Relaxed structures: Pm-3m TiRu(110) on P42/mnm SnO2(110)

3 cells of TiRu(110) on 2 of SnO2(110), with [001] along [001]; the film is strained by +4.6% and +3.4% in the plane and −2.7% along its normal. The learned potential PET-MAD placed the film on the substrate, for up to three pairs of terminations. DFT then relaxed up to 6 Å on each side of the interface, with the rest of the substrate held and the rest of the film rigid, and the same atoms of each slab alone.

The interface (48 O, 18 Ru, 24 Sn and 18 Ti atoms), relaxed in r2SCAN+rVV10:
108
Lattice="3.2048 0 0 0 13.4405 0 0 0 44.8" pbc="T T F"
O 3.204 0 6.769
O 3.204 6.721 6.769
O 1.602 2.111 7.942
O 1.602 4.6 7.939
Sn 1.602 6.716 7.934
O 1.602 8.831 7.942
O 1.602 11.32 7.939
Sn 1.602 13.437 7.934
Sn 3.204 3.356 8.204
Sn 3.204 10.076 8.204
O 0.001 6.716 9.382
O 0.001 13.437 9.382
O 3.204 3.359 10.197
O 3.204 10.08 10.197
Sn 0 6.718 11.428
Sn 0 13.438 11.428
O 1.603 1.313 11.475
Sn 1.602 3.358 11.517
O 1.602 5.403 11.476
O 1.603 8.033 11.475
Sn 1.602 10.078 11.517
O 1.602 12.123 11.476
O 0 3.36 12.774
O 0 10.08 12.774
O 0 0 13.522
O 0 6.72 13.522
Sn 1.602 0 14.828
O 1.602 2.054 14.828
Sn 0 3.36 14.828
O 1.602 4.666 14.828
Sn 1.602 6.72 14.828
O 1.602 8.774 14.828
Sn 0 10.08 14.828
O 1.602 11.386 14.828
O 0 0 16.134
O 0 6.72 16.134
O 0 3.36 16.882
O 0 10.08 16.882
Sn 0 0 18.188
O 1.602 1.306 18.188
Sn 1.602 3.36 18.188
O 1.602 5.414 18.188
Sn 0 6.72 18.188
O 1.602 8.026 18.188
Sn 1.602 10.08 18.188
O 1.602 12.134 18.188
O 0 3.36 19.494
O 0 10.08 19.494
O 0 0 20.242
O 0 6.72 20.242
Sn 0 3.36 21.464
O 1.602 4.664 21.518
Sn 0.002 10.085 21.503
O 1.605 11.374 21.528
O 1.603 2.049 21.558
Sn 1.597 6.713 21.606
O 1.605 8.776 21.63
Sn 1.601 13.428 21.587
O 3.201 13.319 22.926
O 3.193 6.712 22.973
O 0.009 3.478 23.468
O 0.002 10.226 23.568
O 1.605 1.397 24.525
Sn 1.615 3.359 24.639
Sn 1.605 10.158 24.781
Sn 3.203 0.168 25.029
O 1.582 5.31 25.018
O 1.581 8.128 24.974
Sn 3.181 6.715 25.122
O 1.602 12.151 25.223
O 0.02 3.388 26.182
O 0.005 9.78 26.264
Ti 1.468 4.443 27.401
Ti 1.513 8.598 27.398
Ru 3.19 1.814 27.625
Ti 1.57 13.127 27.628
Ru 3.168 6.535 27.78
Ru 3.182 11.099 27.858
Ti 1.577 2.025 29.556
Ru 3.165 4.236 29.617
Ti 1.568 6.508 29.74
Ru 3.165 8.732 29.686
Ti 1.573 10.954 29.697
Ru 3.174 13.231 29.744
Ti 1.565 4.208 31.747
Ru 3.174 2.035 31.774
Ru 3.17 6.486 31.784
Ti 1.569 8.761 31.778
Ru 3.174 10.977 31.821
Ti 1.572 13.246 31.76
Ru 3.176 4.261 33.838
Ru 3.176 8.742 33.838
Ru 3.176 13.222 33.838
Ti 1.57 2.022 33.859
Ti 1.57 6.502 33.859
Ti 1.57 10.982 33.859
Ru 3.178 2.021 35.957
Ti 1.578 4.262 36.025
Ru 3.178 6.502 35.957
Ti 1.578 8.742 36.025
Ru 3.178 10.982 35.957
Ti 1.578 13.222 36.025
Ru 3.183 4.262 37.915
Ru 3.183 8.742 37.915
Ru 3.183 13.222 37.915
Ti 1.578 2.022 38.041
Ti 1.578 6.503 38.041
Ti 1.578 10.983 38.041

The strained slab of Pm-3m TiRu(110) alone (18 Ru and 18 Ti atoms), relaxed in r2SCAN+rVV10:
36
Lattice="3.2048 0 0 0 13.4405 0 0 0 24" pbc="T T F"
Ti 1.67 4.147 6.825
Ti 1.67 8.627 6.825
Ti 1.67 13.107 6.825
Ru 0.068 1.925 6.948
Ru 0.067 6.404 6.948
Ru 0.068 10.886 6.948
Ti 1.669 1.914 8.845
Ti 1.67 6.394 8.846
Ti 1.669 10.874 8.845
Ru 0.067 4.157 8.887
Ru 0.067 8.637 8.886
Ru 0.067 13.118 8.886
Ru 0.067 1.918 10.976
Ti 1.67 4.155 10.968
Ru 0.067 6.398 10.976
Ti 1.67 8.635 10.968
Ru 0.067 10.878 10.976
Ti 1.67 13.115 10.968
Ti 1.667 1.917 13.049
Ru 0.069 4.156 13.028
Ti 1.667 6.397 13.049
Ru 0.069 8.636 13.028
Ti 1.667 10.877 13.049
Ru 0.069 13.117 13.028
Ru 0.07 1.916 15.147
Ru 0.07 6.396 15.147
Ru 0.07 10.877 15.147
Ti 1.675 4.157 15.215
Ti 1.675 8.637 15.215
Ti 1.675 13.117 15.215
Ru 0.075 4.156 17.105
Ru 0.075 8.636 17.105
Ru 0.075 13.117 17.105
Ti 1.675 1.917 17.231
Ti 1.675 6.397 17.231
Ti 1.675 10.878 17.231
